Relaxed structures: Im-3m Li(100) on P213 CoSi(110)

9 cells of Li(100) on 4 of CoSi(110), with [03-1] along [1-12]; the film is strained by +2.9% and −3.0% in the plane and −0.1% along its normal. The learned potential PET-MAD placed the film on the substrate, for up to three pairs of terminations. DFT then relaxed up to 6 Å on each side of the interface, with the rest of the substrate held and the rest of the film rigid, and the same atoms of each slab alone.

The interface (Co64Li63Si64), relaxed in r2SCAN+rVV10:
191
Lattice="8.7518 6.1884 0 -8.7518 6.1884 0 0 0 35.84" pbc="T T F"
Si -6.101 6.063 6.602
Si -1.725 6.063 6.602
Si 2.651 6.063 6.602
Si 7.027 6.063 6.602
Si -2.636 3.649 7.16
Si 1.74 3.649 7.16
Co -3.891 5.526 7.176
Co 0.485 5.526 7.176
Co 4.861 5.526 7.176
Si -2.636 9.838 7.16
Si 1.74 9.838 7.16
Co 0.485 11.714 7.176
Co -0.487 3.165 7.818
Co 3.889 3.165 7.818
Co -0.487 9.353 7.818
Co 3.889 9.353 7.818
Co 1.746 1.526 7.99
Co -2.63 7.715 7.99
Co 1.746 7.715 7.99
Co 6.121 7.715 7.99
Si -0.402 1.011 8.495
Si -4.778 7.2 8.495
Si -0.402 7.2 8.495
Si 3.974 7.2 8.495
Co -6.1 5.308 8.736
Co -1.724 5.308 8.736
Co 2.652 5.308 8.736
Co 7.028 5.308 8.736
Si -3.966 4.651 9.247
Si 0.41 4.651 9.247
Si 4.786 4.651 9.247
Si 0.41 10.839 9.247
Si -1.781 3.07 9.611
Si 2.595 3.07 9.611
Si -1.781 9.258 9.611
Si 2.595 9.258 9.611
Co 0.465 2.43 10.208
Si -6.975 6.781 10.183
Si -2.599 6.781 10.183
Si 1.777 6.781 10.183
Si 6.153 6.781 10.183
Co -3.91 8.618 10.208
Co 0.465 8.618 10.208
Co 4.841 8.618 10.208
Co -4.842 6.191 10.856
Co -0.466 6.191 10.856
Co 3.909 6.192 10.856
Co 8.285 6.191 10.856
Co -2.649 4.641 11.104
Co 1.726 4.641 11.104
Co 6.102 4.641 11.104
Co 1.726 10.829 11.104
Co -1.725 2.203 11.742
Co 2.651 2.203 11.742
Si -4.786 4.063 11.73
Si -0.41 4.063 11.73
Si 3.966 4.063 11.73
Co -1.724 8.391 11.742
Co 2.651 8.391 11.742
Si -0.41 10.252 11.73
Si 0.41 1.547 12.307
Si -3.966 7.736 12.307
Si 0.41 7.736 12.307
Si 4.786 7.736 12.307
Si -6.154 6.188 12.694
Si -1.778 6.188 12.694
Si 2.598 6.188 12.694
Si 6.974 6.188 12.694
Si -2.603 3.669 13.289
Si 1.776 3.673 13.29
Co -3.915 5.542 13.276
Co 0.461 5.543 13.28
Co 4.836 5.54 13.286
Si -2.602 9.859 13.292
Si 1.775 9.854 13.292
Co 0.46 11.729 13.274
Co -0.454 3.092 13.909
Co 3.924 3.093 13.915
Co -0.455 9.279 13.918
Co 3.922 9.277 13.918
Co 1.727 1.545 14.174
Co -2.647 7.733 14.183
Co 1.728 7.729 14.186
Co 6.098 7.729 14.179
Si -0.412 0.967 14.823
Co -6.092 5.298 14.812
Co -1.722 5.302 14.822
Co 2.656 5.3 14.833
Co 7.019 5.297 14.826
Si 3.968 7.15 14.843
Si -4.782 7.157 14.83
Si -0.406 7.159 14.839
Si -3.977 4.654 15.397
Si 0.4 4.659 15.398
Si 4.777 4.655 15.418
Si 0.401 10.841 15.386
Si -1.774 3.097 15.761
Si 2.605 3.095 15.767
Si -1.777 9.29 15.779
Si 2.613 9.262 15.788
Co 0.467 2.443 16.331
Co -3.914 8.626 16.349
Co 4.842 8.623 16.348
Si -6.955 6.739 16.424
Co 0.475 8.621 16.364
Si -2.571 6.747 16.454
Si 1.808 6.737 16.475
Si 6.171 6.724 16.471
Co 8.341 6.22 17.009
Co -4.807 6.209 17.052
Co -0.408 6.235 17.053
Co 3.951 6.209 17.091
Co -2.693 4.588 17.205
Co 1.672 4.562 17.214
Co 6.051 4.583 17.249
Co 1.692 10.763 17.18
Co -1.71 2.205 17.817
Co 2.654 2.21 17.831
Co -1.707 8.418 17.852
Co 2.672 8.392 17.903
Si -0.43 10.301 17.926
Si -4.816 4.091 17.951
Si -0.444 4.108 17.955
Si 3.913 4.096 17.986
Si 0.4 1.625 18.48
Si -3.939 7.789 18.489
Si 4.872 7.81 18.493
Si 0.399 7.85 18.564
Li -6.417 6.261 18.922
Li 2.303 6.131 18.988
Li -1.833 6.242 18.966
Li 7.133 6.137 19.158
Li -2.607 3.763 19.502
Li 1.666 10.037 19.51
Li 1.577 3.592 19.629
Li -2.791 9.847 19.558
Li -4.312 5.645 19.969
Li 4.564 5.802 20.232
Li 3.836 9.142 20.511
Li -1.284 2.111 20.607
Li -0.081 5.345 20.627
Li -5.236 8.628 20.595
Li -0.566 9.463 20.747
Li -7.801 6.503 21.031
Li -2.593 7.489 20.992
Li 1.669 7.626 20.962
Li -2.382 4.636 22.387
Li 2.618 5.202 22.424
Li 7.308 5.782 22.428
Li 0.756 2.724 22.577
Li -5.138 6.534 22.598
Li 4.763 7.797 22.564
Li -3.29 9.635 22.624
Li 1.76 10.191 22.557
Li -0.369 7.302 22.827
Li -1.753 2.174 24.279
Li 3.109 2.862 24.279
Li -4.67 4.237 24.279
Li 0.192 4.925 24.279
Li 5.054 5.612 24.279
Li -7.587 6.3 24.279
Li -2.725 6.988 24.279
Li 2.137 7.675 24.279
Li -0.78 9.738 24.279
Li 0.677 2.521 25.962
Li -2.24 4.583 25.962
Li 2.622 5.271 25.962
Li 7.484 5.959 25.962
Li -5.157 6.646 25.962
Li -0.295 7.334 25.962
Li 4.567 8.021 25.962
Li -3.213 9.397 25.962
Li 1.649 10.084 25.962
Li -1.754 2.18 27.634
Li 3.108 2.867 27.634
Li -4.671 4.243 27.634
Li 0.191 4.93 27.634
Li 5.053 5.618 27.634
Li -7.588 6.305 27.634
Li -2.726 6.993 27.634
Li 2.136 7.681 27.634
Li -0.782 9.743 27.634
Li 0.675 2.524 29.483
Li -2.242 4.587 29.483
Li 2.62 5.275 29.483
Li 7.482 5.962 29.483
Li -5.16 6.65 29.483
Li -0.298 7.338 29.483
Li 4.565 8.025 29.483
Li -3.215 9.4 29.483
Li 1.647 10.088 29.483

The strained slab of Im-3m Li(100) alone (Li63), relaxed in r2SCAN+rVV10:
63
Lattice="8.7518 6.1884 0 -8.7518 6.1884 0 0 0 24" pbc="T T F"
Li 0.701 2.567 6.811
Li -2.203 4.62 6.821
Li 2.661 5.301 6.829
Li 7.524 5.976 6.818
Li -5.136 6.663 6.795
Li 4.62 8.038 6.824
Li -3.184 9.417 6.805
Li 1.678 10.074 6.813
Li -0.272 7.336 6.853
Li -7.547 6.322 8.639
Li -1.704 2.198 8.667
Li 3.161 2.87 8.656
Li -4.633 4.255 8.656
Li 0.233 4.931 8.681
Li 5.113 5.611 8.655
Li -2.72 7.008 8.659
Li 2.178 7.691 8.679
Li -0.772 9.758 8.663
Li 0.734 2.522 10.327
Li -2.203 4.596 10.329
Li 2.667 5.27 10.323
Li 7.527 5.977 10.322
Li -5.135 6.651 10.341
Li -0.267 7.348 10.323
Li 4.611 8.023 10.325
Li -3.177 9.404 10.347
Li 1.679 10.1 10.316
Li -1.716 2.183 12.001
Li 3.146 2.871 12.001
Li -4.633 4.246 12.001
Li 0.229 4.934 12.001
Li 5.091 5.622 12.001
Li -7.551 6.309 12.001
Li -2.688 6.997 12.001
Li 2.174 7.684 12.001
Li -0.744 9.747 12.001
Li 0.714 2.53 13.684
Li -2.204 4.593 13.684
Li 2.658 5.28 13.684
Li 7.521 5.968 13.684
Li -5.121 6.655 13.684
Li -0.259 7.343 13.684
Li 4.603 8.031 13.684
Li -3.176 9.406 13.684
Li 1.686 10.093 13.684
Li -1.717 2.189 15.356
Li 3.145 2.877 15.356
Li -4.635 4.252 15.356
Li 0.228 4.939 15.356
Li 5.09 5.627 15.356
Li -7.552 6.314 15.356
Li -2.69 7.002 15.356
Li 2.172 7.69 15.356
Li -0.745 9.752 15.356
Li 0.711 2.533 17.204
Li -2.206 4.596 17.204
Li 2.656 5.284 17.204
Li 7.518 5.971 17.204
Li -5.123 6.659 17.204
Li -0.261 7.347 17.204
Li 4.601 8.034 17.204
Li -3.178 9.409 17.204
Li 1.684 10.097 17.204
